Relaxed surfaces of AsCs2K (F-43m)

Miller indices refer to the conventional cell with roughly a = 8.5 Å. A slab's termination, or an adsorbate's site, needn't be the most stable one. Unless it was free, the lattice is the bulk crystal's, which may come from another functional.

A (100) slab (8 As, 16 Cs and 8 K atoms), relaxed in r2SCAN with the first 20 atoms held:
32
Lattice="8.594 0 0 0 8.594 0 0 0 33.568" pbc="T T F"
K 2.148 2.148 12.487
Cs 6.445 2.148 12.487
Cs 2.148 6.445 12.487
K 6.445 6.445 12.487
Cs 0 0 14.635
As 4.297 0 14.635
As 0 4.297 14.635
Cs 4.297 4.297 14.635
Cs 2.148 2.148 16.784
K 6.445 2.148 16.784
K 2.148 6.445 16.784
Cs 6.445 6.445 16.784
As 0 0 18.932
Cs 4.297 0 18.932
Cs 0 4.297 18.932
As 4.297 4.297 18.932
K 2.148 2.148 21.081
Cs 6.445 2.148 21.081
Cs 2.148 6.445 21.081
K 6.445 6.445 21.081
Cs 2.148 2.148 8.382
K 2.148 6.445 8.9
Cs 7.333 4.327 9.232
Cs 5.558 8.564 9.232
As 0.11 0.007 10.401
As 4.187 4.29 10.401
As 8.484 4.304 23.167
As 4.407 8.587 23.167
Cs 1.261 0.03 24.336
Cs 3.036 4.267 24.336
K 6.445 2.148 24.668
Cs 6.445 6.445 25.186

A (100) slab (4 As, 8 Cs and 4 K atoms), relaxed in r2SCAN with the first 8 atoms held:
16
Lattice="6.0769 0 0 0 6.0769 0 0 0 31.4195" pbc="T T F"
K 3.038 0 12.487
Cs 0 3.038 12.487
As 0 0 14.635
Cs 3.038 3.038 14.635
Cs 3.038 0 16.784
K 0 3.038 16.784
Cs 0 0 18.932
As 3.038 3.038 18.932
Cs 3.038 0 7.666
K 0 3.038 8.226
As 3.038 3.038 10.201
Cs 0 0 10.504
Cs 0 3.038 21.216
K 3.038 0 21.274
As 0 0 22.875
Cs 3.038 3.038 24.125

A (331) slab (14 As, 28 Cs and 14 K atoms), relaxed in r2SCAN with the first 22 atoms held:
56
Lattice="12.1537 0 0 3.0384 13.2442 0 0 0 30.1812" pbc="T T F"
K 3.038 11.85 12.626
K 9.115 11.85 12.626
As 6.077 9.759 13.119
As 12.154 9.759 13.119
Cs 3.038 7.668 13.612
Cs 9.115 7.668 13.612
Cs 6.077 5.577 14.105
Cs 12.154 5.577 14.105
K 3.038 3.485 14.598
K 9.115 3.485 14.598
As 6.077 1.394 15.091
As 12.154 1.394 15.091
Cs 6.077 12.547 15.583
Cs 12.154 12.547 15.583
Cs 3.038 10.456 16.076
Cs 9.115 10.456 16.076
K 6.077 8.365 16.569
K 12.154 8.365 16.569
As 3.038 6.274 17.062
As 9.115 6.274 17.062
Cs 6.077 4.182 17.555
Cs 12.154 4.182 17.555
Cs 12.199 12.229 7.411
Cs 6.165 11.96 7.89
Cs 5.526 3.452 8.267
K 1.607 2.827 8.689
K 9.491 2.62 9.002
As 6.229 0.011 9.286
As 12.088 0.011 9.344
Cs 9.438 9.418 10.141
Cs 2.87 9.458 10.105
K 12.165 6.43 10.534
K 6.125 6.857 10.745
As 3.084 4.871 11.037
As 9.079 5.013 11.226
Cs 3.08 0.274 11.599
Cs 12.145 13.23 11.619
Cs 6.161 2.674 11.794
Cs 12.073 2.674 11.838
K 6.231 0.063 18.314
K 12.004 0.059 18.335
Cs 3.041 2.074 18.514
Cs 9.116 2.433 18.509
As 12.138 11.048 18.89
As 6.072 11.129 18.991
Cs 9.152 8.917 19.595
Cs 2.997 9.007 19.587
Cs 5.944 6.27 20.432
Cs 12.293 6.211 20.482
As 6.174 2.503 20.922
As 12.063 2.512 20.932
Cs 8.239 12.333 21.681
Cs 4.019 12.401 21.743
Cs 12.177 13.159 21.683
K 3.063 3.107 22.176
K 9.102 3.553 22.241

A (111) slab (3 As, 6 Cs and 3 K atoms), relaxed in r2SCAN with the first 4 atoms held:
12
Lattice="6.0769 0 0 -3.0384 5.2627 0 0 0 30.0248" pbc="T T F"
Cs 3.038 1.754 13.152
K 0 0 14.392
As 0 3.508 15.633
Cs 3.038 1.754 16.873
Cs 0 3.508 7.726
K 3.038 1.754 9.465
As 0 0 10.125
Cs 0 3.508 11.649
Cs 0 0 18.43
K 0 3.508 20.133
As 3.038 1.754 20.518
Cs 0 0 22.385
